Relaxed structures: amorphous Fe60B23Zr17

A learned potential made each cell by melting and quenching, and DFT then relaxed it at 0 K.

A cell of the glass, with its volume free (B22Fe59Zr17), relaxed in r2SCAN:
98
Lattice="10.6097 0 0 0 10.6097 0 0 0 10.6097" pbc="T T T"
Fe 0.667 7.088 0.069
Zr 7.065 8.733 0.21
Fe 8.552 3.689 0.393
Fe 4.122 8.905 0.502
Fe 5.485 0.345 0.624
Fe 1.703 9.17 0.564
B 1.352 0.572 0.823
Fe 4.033 2.429 0.827
B 0.054 3.543 0.764
Fe 9.778 9.459 0.922
Fe 10.085 1.545 1.065
Fe 6.699 2.333 1.134
Zr 5.037 6.486 1.353
Fe 2.517 6.887 1.424
Fe 9.425 5.896 1.557
B 7.54 6.629 1.596
Fe 1.009 5.052 1.827
Fe 3.216 0.161 1.861
B 5.28 3.659 2.041
Fe 7.137 4.692 1.969
Fe 3.376 4.58 2.189
Zr 1.731 2.409 2.427
Fe 0.322 7.71 2.371
Zr 7.869 0.414 2.596
Fe 5.307 9.619 2.606
Fe 8.446 8.082 2.669
Fe 0.895 10.278 2.678
Fe 5.008 1.429 2.908
Fe 2.869 8.546 3.011
Zr 9.495 3.377 3.142
B 9.779 9.515 3.213
B 5.514 4.906 3.254
Fe 6.431 6.907 3.393
B 0.045 5.724 3.474
Fe 6.704 3.05 3.621
Fe 2.049 6.371 3.71
B 6.916 8.926 3.742
B 1.346 4.419 3.904
Fe 8.656 5.789 3.961
B 8.518 9.416 4.41
Zr 4.01 3.398 4.471
Fe 4.322 6.115 4.459
Zr 2.833 0.072 4.596
B 8.023 1.896 4.572
Fe 4.865 8.439 4.56
Zr 0.028 8.012 4.992
Zr 10.008 0.673 5.102
Fe 6.539 4.945 5.186
Fe 7.705 7.65 5.221
Fe 1.462 2.861 5.281
Fe 10.553 5.053 5.497
Zr 6.492 10.448 5.54
Fe 8.558 3.457 5.83
Fe 2.378 5.227 5.792
Fe 6.402 2.384 5.916
Fe 2.841 7.662 5.87
B 8.437 5.66 5.979
B 8.74 9.341 6.179
Fe 4.137 1.609 6.503
B 10.454 3.06 6.503
B 1.543 9.268 6.547
Zr 5.611 7.291 6.74
Fe 3.787 9.638 6.731
B 2.982 3.377 6.785
Fe 5.125 3.959 7.076
Fe 8.862 7.318 7.193
Zr 1.485 1.119 7.407
Fe 10.317 9.344 7.578
Fe 8.722 0.554 7.696
Fe 1.291 4.028 7.746
Fe 9.563 4.967 7.702
Fe 7.213 5.444 7.736
Fe 3.562 5.576 7.825
Zr 1.04 6.864 7.879
B 3.538 7.777 7.923
Fe 7.46 3.187 7.969
Fe 7.533 9.183 8.032
B 3.672 0.39 8.176
Zr 5.959 1.045 8.558
Fe 3.477 2.654 8.677
B 7.293 7.241 8.741
Fe 2.176 9.329 8.684
Zr 9.839 2.647 8.946
Fe 4.804 9.266 8.884
Fe 5.291 6.887 9.308
B 9.176 9.591 9.401
Fe 9.253 7.41 9.477
B 0.218 8.788 9.583
Fe 0.289 0.219 9.708
Fe 3.035 7.285 9.813
B 7.473 2.427 9.866
Zr 5.637 4.084 9.941
Fe 10.219 5.139 9.983
Fe 3.066 0.544 10.064
Fe 1.465 2.302 10.178
Fe 8.269 0.623 10.341
Zr 2.389 4.741 10.259
Fe 7.535 5.863 10.261

A cell of the glass, with its volume free (B24Fe61Zr17), relaxed in r2SCAN:
102
Lattice="10.7057 0 0 0 10.7057 0 0 0 10.7057" pbc="T T T"
Fe 7.54 2.902 0.047
Fe 8.049 7.944 0.083
B 1.762 2.429 0.208
Fe 10.076 9.207 0.3
Fe 10.029 6.403 0.459
Zr 4.048 3.365 0.572
Fe 5.772 9.382 0.581
Fe 7.546 5.485 0.678
Fe 0.208 1.001 0.832
B 1.265 9.869 0.944
Fe 3.362 9.256 1.053
B 8.964 1.865 1.167
Fe 5.175 0.815 1.566
B 6.566 3.833 1.572
Fe 5.24 5.486 1.562
Fe 2.713 6.124 1.581
B 4.687 7.658 1.597
Fe 1.132 7.975 1.927
Zr 7.941 10.42 2.002
Fe 8.949 4.154 2.112
B 8.538 6.213 2.234
Fe 9.337 8.1 2.245
Fe 6.802 7.561 2.332
Zr 2.416 1.008 2.355
Zr 1.25 3.851 2.485
Fe 7.56 2.295 2.724
B 3.199 7.886 2.681
Fe 10.521 5.986 2.818
Fe 10.639 10.071 2.829
Fe 10.135 1.833 2.853
Fe 5.258 2.835 2.98
Fe 3.767 4.656 3.46
Fe 4.706 6.746 3.46
Zr 5.011 9.467 3.53
Fe 2.023 9.29 3.743
B 4.381 1.153 3.944
Zr 6.808 4.976 3.858
Fe 2.085 6.424 3.914
B 9.193 9.161 4.117
Fe 8.469 7.01 4.158
B 0.629 0.653 4.269
Fe 6.334 0.848 4.32
Fe 3.061 2.657 4.284
Fe 9.14 3.336 4.265
Fe 0.106 7.849 4.293
B 7.477 9.183 4.302
B 3.506 7.923 4.641
B 7.13 2.642 4.777
Fe 0.819 2.612 4.922
Fe 2.448 0.521 5.081
Zr 8.913 0.724 5.223
Fe 6.379 7.445 5.235
Zr 10.227 5.356 5.498
B 3.221 9.374 5.537
Fe 2.301 4.611 5.558
Fe 4.133 6.093 5.68
Fe 0.391 9.722 5.69
Zr 4.905 3.312 5.916
B 7.842 5.94 5.996
Fe 1.908 7.701 5.988
Fe 4.473 0.431 6.101
B 9.906 2.948 6.145
Fe 6.505 9.78 6.115
Fe 7.852 3.779 6.3
B 2.555 2.129 6.372
Zr 8.835 8.263 6.498
Fe 0.55 1.228 6.773
Fe 6.592 1.459 6.807
Fe 4.616 8.345 6.797
Fe 6.083 5.694 7.095
B 0.532 8.386 7.465
Fe 0.741 6.372 7.554
Zr 1.058 3.756 7.769
Zr 2.415 10.032 7.79
Fe 3.046 6.796 7.889
Fe 7.81 10.492 8.027
Zr 8.906 2.181 8.187
Fe 4.009 4.689 8.236
Fe 10.306 10.072 8.191
Fe 5.405 10.24 8.34
Fe 6.337 3.206 8.381
Fe 6.718 8.154 8.406
Zr 3.882 1.914 8.588
Zr 8.408 5.436 8.553
B 5.066 6.735 8.612
Fe 9.879 7.505 8.966
Fe 0.774 1.509 9.18
B 8.703 9.138 9.219
B 0.102 5.593 9.33
Fe 4.188 8.539 9.467
Fe 5.89 4.94 9.778
Fe 6.404 1.006 9.931
Zr 1.508 7.854 9.941
B 0.724 10.369 9.968
B 7.365 9.82 10.059
Fe 9.059 0.558 10.157
Fe 1.904 4.734 10.191
Fe 3.775 6.166 10.233
B 4.474 10.684 10.296
Fe 2.551 0.447 10.529
Zr 10.195 3.584 10.607
Fe 5.915 7.147 10.556

A cell of the glass, with its volume free (B22Fe59Zr17), relaxed in r2SCAN:
98
Lattice="10.6263 0 0 0 10.6263 0 0 0 10.6263" pbc="T T T"
Fe 2.55 3.264 0.108
Fe 4.712 4.254 0.179
Fe 7.306 1.425 0.303
Zr 9.064 3.624 0.369
Zr 9.077 6.986 0.463
Fe 1.275 7.375 0.455
Zr 0.347 9.941 0.687
Fe 6.045 10.001 0.738
B 6.442 3.256 0.803
B 0.847 3.813 1.123
Zr 3.923 8.348 1.052
B 4.895 6.002 1.247
Zr 4.519 1.575 1.272
Fe 6.877 5.171 1.289
Fe 1.513 1.71 1.634
Fe 6.448 7.51 1.566
Fe 9.239 1.261 1.704
Fe 8.255 9.285 1.989
Zr 2.636 5.275 2.104
Fe 10.57 5.562 2.26
B 8.678 4.826 2.415
B 1.84 8.043 2.399
Fe 6.965 0.587 2.541
Fe 7.605 3.047 2.574
Fe 5.161 3.901 2.589
Fe 10.364 8.1 2.643
Fe 8.167 6.749 2.996
B 7.115 4.945 3.338
Fe 5.384 6.153 3.314
Zr 2.623 10.445 3.288
B 6.054 2.087 3.403
Zr 0.074 3.063 3.408
Fe 10.12 10.623 3.385
B 1.238 6.865 3.521
Fe 3.335 7.551 3.75
Zr 5.821 8.813 3.919
Fe 4.252 1.759 4.063
B 1.093 5.226 4.111
B 7.935 10.281 4.059
Fe 8.4 1.878 4.541
Fe 8.863 4.554 4.514
Fe 8.694 8.433 4.48
Fe 10.144 6.546 4.762
Fe 6.382 0.757 4.987
B 4.428 0.089 5.146
Zr 2.946 3.872 5.075
Fe 7.266 6.228 5.134
Zr 0.804 8.951 5.054
Zr 6.075 3.683 5.21
Fe 2.103 6.532 5.489
Fe 4.678 6.264 5.625
B 7.38 9.599 5.646
Fe 3.553 8.852 5.693
Fe 9.238 10.541 5.666
Fe 0.418 1.527 5.757
B 9.742 3.071 5.765
Fe 2.538 0.455 5.984
Fe 0.471 4.573 6.183
Fe 4.614 1.737 6.654
B 7.048 1.724 6.748
Fe 6.793 7.901 6.708
Fe 5.532 9.951 6.744
B 9.009 1.679 6.759
Fe 8.129 3.691 6.845
B 0.474 6.794 6.778
Fe 9.542 8.366 6.794
Fe 9.113 6.027 6.941
Fe 6.612 5.465 7.385
Fe 1.759 8.404 7.375
Fe 4.492 4.366 7.534
Fe 7.821 10.347 7.545
B 6.1 2.904 7.649
Fe 2.395 5.561 7.598
Zr 2.134 2.571 7.869
Fe 10.162 3.117 7.934
Zr 4.161 7.534 7.888
Zr 0.048 0.094 8.139
Fe 3.548 10.532 8.115
Fe 8.218 1.933 8.694
Fe 8.132 8.022 8.708
Fe 6.054 0.89 8.813
Fe 10.598 7.812 8.924
Fe 8.496 5.248 9.012
Fe 4.429 2.497 9.147
B 1.95 7.136 9.089
Fe 5.849 9.192 9.089
B 3.254 4.332 9.199
Fe 6.671 3.703 9.416
Zr 0.697 5.059 9.547
Fe 2.385 9.063 9.596
Zr 6.095 6.451 9.755
Fe 8.36 10.065 10.025
B 4.39 10.392 10.044
Fe 2.508 0.788 10.2
B 9.426 1.142 10.204
Fe 0.511 2.184 10.21
Fe 3.331 6.113 10.183
B 7.212 8.524 10.618

A cell of the glass, with its volume free (B24Fe61Zr17), relaxed in r2SCAN:
102
Lattice="10.7187 0 0 0 10.7187 0 0 0 10.7187" pbc="T T T"
Fe 8.058 2.396 0.142
Fe 2.683 5.746 0.125
Fe 9.672 6.865 0.338
Zr 3.008 8.603 0.278
Zr 0.137 9.761 0.635
Fe 8.009 8.439 0.836
Fe 3.816 2.39 0.998
Zr 5.486 6.81 1.022
Fe 10.094 1.831 1.055
Fe 1.306 3.742 1.091
Fe 9.487 4.385 1.295
Fe 5.858 9.677 1.41
Fe 6.239 1.47 1.463
B 1.254 1.562 1.531
Fe 0.922 6.602 1.624
Fe 2.659 0.143 1.704
Fe 6.505 3.921 1.759
Fe 8.044 6.185 1.98
B 3.001 6.901 1.953
B 4.553 0.454 2.112
B 8.419 2.641 2.224
Zr 8.495 0.097 2.512
Fe 9.614 7.912 2.608
Zr 3.799 4.696 2.747
Fe 1.788 8.745 2.709
Fe 2.242 2.391 3.099
Fe 7.209 8.341 3.141
B 10.634 9.518 3.142
Fe 10.547 2.95 3.216
Fe 0.601 0.667 3.279
Fe 4.644 2.147 3.485
Zr 4.355 8.208 3.476
Fe 8.224 4.223 3.583
Fe 6.378 6.021 3.555
Fe 10.555 5.385 3.687
Fe 5.815 10.575 3.683
Fe 6.975 2.115 3.763
B 1.552 4.227 3.839
B 6.043 4.03 3.935
Fe 2.12 6.546 3.867
Fe 3.201 0.069 4.07
B 1.168 9.78 4.433
Fe 0.275 7.812 4.532
Fe 8.582 6.476 4.571
B 2.385 8.709 4.906
Fe 9.939 10.084 4.951
Fe 2.808 3.074 5.198
B 2.291 5.09 5.184
Fe 7.619 10.157 5.223
B 9.328 4.53 5.326
Fe 6.556 7.967 5.33
Zr 9.1 1.886 5.415
Fe 5.053 3.279 5.573
Zr 4.855 5.814 5.585
Fe 0.59 3.525 5.703
Fe 6.156 1.218 5.829
Fe 7.266 3.873 5.884
Fe 9.095 8.269 6.024
Fe 2.655 7.099 6.157
Zr 1.434 0.652 6.283
Zr 4.344 9.401 6.456
Fe 3.858 1.591 6.688
Zr 0.281 6.033 6.692
Fe 0.85 8.84 6.7
Fe 2.969 4.565 7.056
B 7.493 0.382 7.181
Zr 7.664 6.271 7.186
B 1.962 2.79 7.343
Fe 9.426 10.638 7.26
Fe 9.289 4.03 7.388
Fe 7.25 9.086 7.351
B 5.745 2.499 7.501
Fe 10.66 2.193 7.811
Fe 5.437 4.408 7.981
B 2.079 7.667 7.997
Fe 5.555 0.54 8.131
Fe 7.845 2.211 8.159
B 3.456 0.292 8.323
B 2.339 6.012 8.338
B 0.363 10.54 8.519
B 5.781 9.105 8.592
Fe 3.782 2.676 8.743
Zr 4.537 6.983 8.657
Zr 9.629 8.439 8.743
Fe 2.079 9.515 8.72
Fe 1.364 4.204 8.941
B 4.207 9.566 8.961
B 3.472 4.795 9.071
Fe 9.728 5.66 9.082
Fe 7.117 7.703 9.546
Fe 9.681 0.896 9.58
Fe 1.037 7.051 9.67
Zr 1.707 1.457 9.829
Fe 5.911 2.401 9.81
Fe 10.007 3.394 9.822
Zr 7.335 10.558 9.943
Zr 7.429 4.912 9.959
B 5.31 8.881 10.252
B 2.869 3.684 10.374
Fe 4.43 0.338 10.503
Fe 4.842 4.385 10.596
B 0.357 5.253 10.686
